Relaxed structures: Pnma PtSi(011) on Fd-3m Si(111)

2 cells of PtSi(011) on 6 of Si(111), with [01-1] along [1-21]; the film is strained by +2.7% and −4.2% in the plane and +0.8% along its normal. The learned potential PET-MAD placed the film on the substrate, for up to three pairs of terminations. DFT then relaxed up to 6 Å on each side of the interface, with the rest of the substrate held and the rest of the film rigid, and the same atoms of each slab alone.

The strained slab of Pnma PtSi(011) alone (32 Pt and 32 Si atoms), relaxed in r2SCAN+rVV10:
64
Lattice="0 6.6516 0 -11.5209 0 0 0 0 24" pbc="T T F"
Si -6.196 2.641 6.388
Si -0.436 2.641 6.388
Si -11.11 5.967 6.388
Si -5.349 5.967 6.388
Pt -10.117 1.305 7.347
Pt -4.356 1.305 7.347
Pt -7.189 4.631 7.347
Pt -1.429 4.631 7.347
Pt -7.156 0.706 7.575
Pt -1.396 0.706 7.575
Pt -10.15 4.032 7.574
Pt -4.389 4.032 7.574
Si -8.262 2.679 8.292
Si -2.501 2.679 8.292
Si -9.044 6.004 8.292
Si -3.284 6.004 8.292
Si -11.181 0.947 9.415
Si -5.421 0.947 9.415
Si -6.124 4.274 9.415
Si -0.363 4.274 9.415
Pt -10.096 2.903 10.305
Pt -4.335 2.903 10.305
Pt -7.208 6.23 10.308
Pt -1.448 6.23 10.308
Pt -7.242 2.377 10.585
Pt -1.481 2.377 10.585
Pt -10.061 5.702 10.583
Pt -4.301 5.702 10.583
Si -9.051 1.024 11.492
Si -3.291 1.024 11.492
Si -8.253 4.35 11.493
Si -2.493 4.35 11.493
Si -11.087 2.677 12.469
Si -5.326 2.677 12.469
Si -6.216 6.002 12.471
Si -0.456 6.002 12.471
Pt -7.17 1.347 13.361
Pt -1.409 1.347 13.361
Pt -10.133 4.673 13.359
Pt -4.372 4.673 13.359
Pt -10.084 0.805 13.704
Pt -4.324 0.805 13.704
Pt -7.218 4.131 13.707
Pt -1.457 4.131 13.707
Si -9.049 2.788 14.569
Si -3.288 2.788 14.569
Si -8.254 6.115 14.567
Si -2.494 6.115 14.567
Si -6.171 1.069 15.644
Si -0.41 1.069 15.644
Si -11.141 4.397 15.638
Si -5.38 4.397 15.638
Pt -7.269 3.049 16.377
Pt -1.509 3.049 16.377
Pt -10.042 6.375 16.377
Pt -4.281 6.375 16.377
Pt -10.105 2.458 16.687
Pt -4.344 2.458 16.687
Pt -7.21 5.785 16.686
Pt -1.449 5.785 16.686
Si -8.206 1.135 17.488
Si -2.446 1.135 17.488
Si -9.102 4.458 17.479
Si -3.341 4.458 17.479
